Relaxed crystal structures

ZnScGaS4 (I-4), relaxed in r2SCAN:
{"group": "I-4", "cell": {"a": 5.287, "c": 11.392}, "sites": [["Zn", "2a", 0, 0, 0], ["Ga", "2b", 0, 0, 0.5], ["Sc", "2c", 0, 0.5, 0.25], ["S", "8g", 0.2663, 0.2437, 0.1199]]}

ScGaS3 (P61), relaxed in r2SCAN:
{"group": "P6_1", "cell": {"a": 6.856, "c": 17.566}, "sites": [["Sc", "6a", 0.6754, 0.677, 0], ["Ga", "6a", -0.0059, 0.3256, 0.0327], ["S", "6a", 0.0344, 0.6731, 0.0207], ["S", "6a", 0.3042, 0.3055, -0.0038], ["S", "6a", 0.6821, 0.0412, 0.9798]]}

ScInGa2S6 (P31), relaxed in r2SCAN:
{"group": "P3_1", "cell": {"a": 6.81, "c": 17.796}, "sites": [["Sc", "3a", 0.6746, 0.6729, 0], ["In", "3a", 0.3233, 0.3208, 0.5018], ["Ga", "3a", 0.9918, 0.3237, 0.0306], ["Ga", "3a", 0.0062, 0.6729, 0.5313], ["S", "3a", 0.0383, 0.6747, 0.019], ["S", "3a", 0.9551, 0.3178, 0.5209], ["S", "3a", 0.3017, 0.3005, 0.9936], ["S", "3a", 0.6964, 0.6968, 0.4936], ["S", "3a", 0.671, 0.0357, 0.9832], ["S", "3a", 0.3254, 0.9563, 0.4802]]}

ScGa3S6 (P31), relaxed in r2SCAN:
{"group": "P3_1", "cell": {"a": 6.665, "c": 17.846}, "sites": [["Sc", "3a", 0.6893, 0.668, 0], ["Ga", "3a", 0.3486, 0.3371, 0.5314], ["Ga", "3a", 0.9999, 0.3457, 0.0323], ["Ga", "3a", 0.0237, 0.691, 0.5362], ["S", "3a", 0.0546, 0.6841, -0.0018], ["S", "3a", 1.0103, 0.3454, 0.5179], ["S", "3a", 0.3004, 0.2898, 0.9971], ["S", "3a", 0.6796, 0.6697, 0.4952], ["S", "3a", 0.6629, 0.0335, 0.9936], ["S", "3a", 0.3239, 1.0071, 0.4827]]}

ScAl3Se6 (P-31c), relaxed in r2SCAN:
{"group": "P-31c", "cell": {"a": 11.17, "c": 6.126}, "sites": [["Sc", "2c", "1/3", "2/3", 0.25], ["Al", "6h", 0.5084, 0.4916, 0.25], ["Se", "12i", 0.5521, 0.6847, 0.0177]]}

ScGa3S6 (P-31c), relaxed in r2SCAN:
{"group": "P-31c", "cell": {"a": 10.607, "c": 5.957}, "sites": [["Sc", "2c", "1/3", "2/3", 0.25], ["Ga", "6h", 0.5116, 0.4884, 0.25], ["S", "12i", 0.5509, 0.6826, 0.0211]]}

ScIn3S6 (P-31c), relaxed in r2SCAN:
{"group": "P-31c", "cell": {"a": 10.709, "c": 6.5}, "sites": [["Sc", "2c", "1/3", "2/3", 0.25], ["In", "6h", 0.52, 0.48, 0.25], ["S", "12i", 0.5512, 0.6925, 0.0336]]}

Sc2In3Al3S12 (P312), relaxed in r2SCAN:
{"group": "P312", "cell": {"a": 10.772, "c": 6.209}, "sites": [["Sc", "1c", "1/3", "2/3", 0], ["Sc", "1f", "2/3", "1/3", 0.5], ["Al", "3j", 0.5133, 0.4867, 0], ["In", "3k", 0.4849, 0.5151, 0.5], ["S", "6l", 0.553, 0.684, 0.7969], ["S", "6l", 0.4589, 0.3179, 0.7438]]}
